Bi4SiS4 (Cc)

Bi4SiS4 was built from In4SiS4 (Cc; itself a constructed crystal) by replacing In by Bi.

The geometry is from r2SCAN (VASP, 450 eV cutoff) under symmetry constraints. Values from PBEsol (VASP) follow a separate relaxation.

Computing times, on virtual CPUs of a shared Intel Xeon server
Method | k-points | One run
r2SCAN (VASP) | 4×4×5 | not given
r2SCAN (GPAW) | 4×4×5 | 36 min on 8 CPUs
PBEsol (VASP) | 4×4×5 | not given
MVS (VASP) | 4×4×5 | not given
HSE06 (VASP) | 2×2×3 | not given
One run is the wall time to compute the 18-atom cell from scratch, at fixed geometry with those k-points, plus any analysis of its bands, orbitals and charges, which differs between methods.

An atom moved by 1.0 Å as the cell relaxed, so its bonds may not be those that it was built with. The cell's proportions changed by 39% as it relaxed. A machine-learned potential finds that this structure, once disturbed, distorts and gains at least 35 meV per atom. The formation energy's elemental references include the S8 molecule. The density of states is a broadened average over interpolated bands, and can be 20% or more from the value at the Fermi level itself.

The crystal is monoclinic (Cc). Its primitive cell in fractional coordinates:
a, b, c = 10.374, 10.374, 6.478 Å; α, β, γ = 118.74°, 118.74°, 69.01°
Si 0.151 0.5704 0.9816
Si 0.5704 0.151 0.4816
S 0.0996 0.3518 0.6944
S 0.3518 0.0996 0.1944
S 0.9645 0.7004 0.0824
S 0.7004 0.9645 0.5824
S 0.1971 0.6774 0.8144
S 0.6774 0.1971 0.3144
S 0.3406 0.536 0.2928
S 0.536 0.3406 0.7928
Bi 0.9714 0.0492 0.8608
Bi 0.0492 0.9714 0.3608
Bi 0.8658 0.3851 0.0829
Bi 0.3851 0.8658 0.5829
Bi 0.7537 0.472 0.6249
Bi 0.472 0.7537 0.1249
Bi 0.2095 0.4006 0.4094
Bi 0.4006 0.2095 0.9094

At 0 K, the machine-learned potential PET-OMat-S finds it unstable, with imaginary vibration at the zone centre (down to 27i cm⁻¹).

Method | Formation energy (eV/atom) | Volume per atom (Å³) | Density of states within 0.4 eV of E_F (states/eV per atom)
r2SCAN | −0.249 | 29.37 | 0.33
PBEsol | −0.235 | 26.66 | 0.37

It has no band gap in r2SCAN, and the states at the Fermi level are mainly Bi p.